Relaxed structures: Pm-3m TbMg(100) on P42/nmc ZrO2(100)

4 cells of TbMg(100) on 3 of ZrO2(100), with [011] along [001]; the film is strained by +0.7% and −2.9% in the plane and +1.6% along its normal. The learned potential PET-MAD placed the film on the substrate, for up to three pairs of terminations. DFT then relaxed up to 6 Å on each side of the interface, with the rest of the substrate held and the rest of the film rigid, and the same atoms of each slab alone.

The interface (16 Mg, 66 O, 16 Tb and 33 Zr atoms), relaxed in r2SCAN+rVV10:
131
Lattice="0 5.2012 0 -10.7875 0 0 0 0 48" pbc="T T F"
O -8.991 0.977 7.047
O -5.395 0.977 7.047
O -1.799 0.977 7.047
O -8.99 3.428 7.102
O -5.395 3.428 7.102
O -1.799 3.428 7.102
Zr -7.192 2.107 7.386
Zr -3.596 2.107 7.386
Zr 0 2.107 7.386
Zr -8.989 4.759 8.652
Zr -5.393 4.759 8.652
Zr -1.797 4.759 8.652
O -10.786 0.749 8.906
O -7.19 0.749 8.906
O -3.594 0.749 8.906
O -7.193 3.389 8.939
O -3.597 3.389 8.939
O -0.001 3.389 8.939
O -8.992 4.185 10.715
O -5.396 4.185 10.715
O -1.8 4.185 10.715
O -8.989 1.598 10.87
O -5.393 1.598 10.87
O -1.797 1.598 10.87
Zr -10.785 2.546 10.873
Zr -7.189 2.546 10.873
Zr -3.593 2.546 10.873
Zr -8.99 0 12.558
Zr -5.394 0 12.558
Zr -1.798 0 12.558
O -7.192 1.041 12.558
O -3.596 1.041 12.558
O 0 1.041 12.558
O -7.192 3.642 12.558
O -3.596 3.642 12.558
O 0 3.642 12.558
O -8.99 1.559 14.355
O -5.394 1.559 14.355
O -1.798 1.559 14.355
Zr -7.192 2.601 14.355
Zr -3.596 2.601 14.355
Zr 0 2.601 14.355
O -8.99 4.16 14.355
O -5.394 4.16 14.355
O -1.798 4.16 14.355
Zr -8.99 0 16.153
Zr -5.394 0 16.153
Zr -1.798 0 16.153
O -7.192 1.041 16.153
O -3.596 1.041 16.153
O 0 1.041 16.153
O -7.192 3.642 16.153
O -3.596 3.642 16.153
O 0 3.642 16.153
O -8.99 1.559 17.951
O -5.394 1.559 17.951
O -1.798 1.559 17.951
Zr -7.192 2.601 17.951
Zr -3.596 2.601 17.951
Zr 0 2.601 17.951
O -8.99 4.16 17.951
O -5.394 4.16 17.951
O -1.798 4.16 17.951
Zr -8.99 0 19.749
Zr -5.394 0 19.749
Zr -1.798 0 19.749
O -7.192 1.041 19.749
O -3.596 1.041 19.749
O 0 1.041 19.749
O -7.192 3.642 19.749
O -3.596 3.642 19.749
O 0 3.642 19.749
O -8.974 1.612 21.526
O -5.411 1.578 21.48
Zr -3.618 2.543 21.477
Zr -7.215 2.615 21.5
O -1.749 4.119 21.549
O -5.419 4.177 21.541
O -1.806 1.528 21.584
Zr -10.725 2.623 21.554
O -8.995 4.232 21.582
O -3.666 3.659 23.244
O 0 0.944 23.311
O -3.681 0.997 23.319
O -7.202 3.697 23.297
Zr -1.829 5.111 23.324
O -7.12 1.056 23.406
O -10.615 3.652 23.423
Zr -5.414 5.035 23.423
Zr -8.957 5.149 23.673
Zr -0.338 2.364 24.928
Zr -3.578 2.461 24.913
Zr -7.096 2.527 24.981
O -9.034 1.725 25.116
O -1.895 3.788 25.062
O -1.963 1.126 25.222
O -5.363 3.894 25.255
O -5.394 1.364 25.54
O -8.228 4.27 25.57
Tb -6.689 0.008 26.954
Tb -1.837 4.979 27.027
Tb -9.311 2.93 27.26
Tb -4.747 2.641 27.635
Mg -1.633 2.51 29.118
Mg -9.845 0.2 29.197
Mg -4.305 0.019 29.351
Mg -7.145 2.628 29.355
Tb -7.095 0.031 31.096
Tb -9.828 2.692 31.228
Tb -1.687 5.183 31.197
Tb -4.353 2.612 31.253
Mg -9.785 0.03 33.115
Mg -4.391 0.03 33.115
Mg -7.088 2.631 33.115
Mg -1.695 2.631 33.115
Tb -7.088 0.03 35.04
Tb -1.695 0.03 35.04
Tb -9.785 2.631 35.04
Tb -4.391 2.631 35.04
Mg -9.782 0.03 36.953
Mg -4.389 0.03 36.953
Mg -7.086 2.631 36.953
Mg -1.692 2.631 36.953
Tb -7.087 0.028 38.899
Tb -1.693 0.028 38.899
Tb -9.784 2.629 38.899
Tb -4.39 2.629 38.899
Mg -9.781 0.029 40.885
Mg -4.388 0.029 40.885
Mg -7.085 2.63 40.885
Mg -1.691 2.63 40.885

The strained slab of Pm-3m TbMg(100) alone (16 Mg and 16 Tb atoms), relaxed in r2SCAN+rVV10:
32
Lattice="0 5.2012 0 -10.7875 0 0 0 0 26.88" pbc="T T F"
Tb -6.997 0.041 6.752
Tb -1.604 0.041 6.752
Tb -9.694 2.641 6.752
Tb -4.301 2.641 6.752
Mg -9.695 0.041 8.596
Mg -4.301 0.041 8.596
Mg -6.998 2.641 8.596
Mg -1.604 2.641 8.596
Tb -6.998 0.041 10.485
Tb -1.604 0.041 10.485
Tb -9.695 2.641 10.485
Tb -4.301 2.641 10.485
Mg -9.696 0.041 12.424
Mg -4.302 0.041 12.424
Mg -6.999 2.641 12.424
Mg -1.605 2.641 12.424
Tb -6.999 0.041 14.349
Tb -1.605 0.041 14.349
Tb -9.696 2.641 14.349
Tb -4.302 2.641 14.349
Mg -9.693 0.041 16.262
Mg -4.299 0.041 16.262
Mg -6.996 2.641 16.262
Mg -1.602 2.641 16.262
Tb -6.997 0.039 18.208
Tb -1.603 0.039 18.208
Tb -9.694 2.639 18.208
Tb -4.3 2.639 18.208
Mg -9.692 0.04 20.194
Mg -4.298 0.04 20.194
Mg -6.995 2.64 20.194
Mg -1.601 2.64 20.194

The interface (16 Mg, 66 O, 16 Tb and 33 Zr atoms), relaxed in r2SCAN+rVV10:
131
Lattice="0 5.2012 0 -10.7875 0 0 0 0 48" pbc="T T F"
O -8.991 0.977 7.059
O -5.395 0.977 7.059
O -1.799 0.977 7.059
O -8.99 3.428 7.114
O -5.395 3.428 7.114
O -1.799 3.428 7.114
Zr -7.192 2.107 7.399
Zr -3.596 2.107 7.399
Zr 0 2.107 7.399
Zr -8.989 4.759 8.664
Zr -5.393 4.759 8.664
Zr -1.797 4.759 8.664
O -10.786 0.749 8.918
O -7.19 0.749 8.918
O -3.594 0.749 8.918
O -7.193 3.389 8.951
O -3.597 3.389 8.951
O -0.001 3.389 8.951
O -8.992 4.185 10.728
O -5.396 4.185 10.728
O -1.8 4.185 10.728
O -8.989 1.598 10.882
O -5.393 1.598 10.882
O -1.797 1.598 10.882
Zr -10.785 2.546 10.885
Zr -7.189 2.546 10.885
Zr -3.593 2.546 10.885
Zr -8.99 0 12.57
Zr -5.394 0 12.57
Zr -1.798 0 12.57
O -7.192 1.041 12.57
O -3.596 1.041 12.57
O 0 1.041 12.57
O -7.192 3.642 12.57
O -3.596 3.642 12.57
O 0 3.642 12.57
O -8.99 1.559 14.368
O -5.394 1.559 14.368
O -1.798 1.559 14.368
Zr -7.192 2.601 14.368
Zr -3.596 2.601 14.368
Zr 0 2.601 14.368
O -8.99 4.16 14.368
O -5.394 4.16 14.368
O -1.798 4.16 14.368
Zr -8.99 0 16.166
Zr -5.394 0 16.166
Zr -1.798 0 16.166
O -7.192 1.041 16.166
O -3.596 1.041 16.166
O 0 1.041 16.166
O -7.192 3.642 16.166
O -3.596 3.642 16.166
O 0 3.642 16.166
O -8.99 1.559 17.964
O -5.394 1.559 17.964
O -1.798 1.559 17.964
Zr -7.192 2.601 17.964
Zr -3.596 2.601 17.964
Zr 0 2.601 17.964
O -8.99 4.16 17.964
O -5.394 4.16 17.964
O -1.798 4.16 17.964
Zr -8.99 0 19.762
Zr -5.394 0 19.762
Zr -1.798 0 19.762
O -7.192 1.041 19.762
O -3.596 1.041 19.762
O 0 1.041 19.762
O -7.192 3.642 19.762
O -3.596 3.642 19.762
O 0 3.642 19.762
O -8.983 1.562 21.527
O -5.4 1.562 21.527
O -1.798 1.579 21.513
Zr -7.192 2.561 21.494
Zr -3.587 2.564 21.5
Zr -0.009 2.564 21.5
O -8.991 4.159 21.566
O -5.392 4.159 21.566
O -1.798 4.182 21.57
O -7.192 3.567 23.344
O -10.765 0.937 23.359
O -7.192 0.943 23.417
O -3.618 0.937 23.359
O -3.576 3.574 23.351
O -0.02 3.574 23.351
Zr -8.994 5.007 23.473
Zr -5.389 5.007 23.473
Zr -1.798 5.009 23.551
Zr -10.784 2.368 24.989
Zr -7.192 2.375 25.004
Zr -3.599 2.368 24.989
O -1.798 1.286 25.091
O -9.01 1.237 25.231
O -5.374 1.237 25.231
O -9 3.808 25.177
O -5.384 3.808 25.177
O -1.798 3.775 25.234
Mg -9.065 5.145 26.823
Mg -5.319 5.145 26.823
Mg -1.798 3.543 27.24
Mg -7.193 2.994 28.015
Tb -1.799 0.716 29.275
Tb -10.043 3.115 29.357
Tb -4.342 3.114 29.356
Tb -7.193 0.384 29.556
Mg -7.193 3.044 31.303
Mg -1.799 3.193 31.333
Mg -9.943 0.509 31.362
Mg -4.442 0.509 31.362
Tb -7.193 0.516 33.243
Tb -1.799 0.516 33.243
Tb -9.89 3.117 33.243
Tb -4.496 3.117 33.243
Mg -9.89 0.516 35.169
Mg -4.496 0.516 35.169
Mg -7.193 3.117 35.169
Mg -1.799 3.117 35.169
Tb -7.192 0.516 37.098
Tb -1.799 0.516 37.098
Tb -9.889 3.117 37.098
Tb -4.496 3.117 37.098
Mg -9.887 0.517 39.031
Mg -4.493 0.517 39.031
Mg -7.19 3.118 39.031
Mg -1.796 3.118 39.031
Tb -7.19 0.515 40.906
Tb -1.796 0.515 40.906
Tb -9.886 3.116 40.906
Tb -4.493 3.116 40.906

The strained slab of Pm-3m TbMg(100) alone (16 Mg and 16 Tb atoms), relaxed in r2SCAN+rVV10:
32
Lattice="0 5.2012 0 -10.7875 0 0 0 0 26.88" pbc="T T F"
Mg -9.896 0.384 6.676
Mg -4.503 0.384 6.676
Mg -7.2 2.984 6.676
Mg -1.806 2.984 6.676
Tb -7.2 0.384 8.705
Tb -1.806 0.384 8.705
Tb -9.897 2.984 8.705
Tb -4.503 2.984 8.705
Mg -9.898 0.384 10.632
Mg -4.504 0.384 10.632
Mg -7.201 2.984 10.632
Mg -1.807 2.984 10.632
Tb -7.201 0.384 12.531
Tb -1.808 0.384 12.531
Tb -9.898 2.984 12.531
Tb -4.504 2.984 12.531
Mg -9.898 0.384 14.457
Mg -4.504 0.384 14.457
Mg -7.201 2.984 14.457
Mg -1.808 2.984 14.457
Tb -7.201 0.384 16.387
Tb -1.807 0.384 16.387
Tb -9.898 2.985 16.387
Tb -4.504 2.985 16.387
Mg -9.895 0.385 18.319
Mg -4.501 0.385 18.319
Mg -7.198 2.985 18.319
Mg -1.804 2.985 18.319
Tb -7.198 0.383 20.194
Tb -1.804 0.383 20.194
Tb -9.895 2.983 20.194
Tb -4.501 2.983 20.194
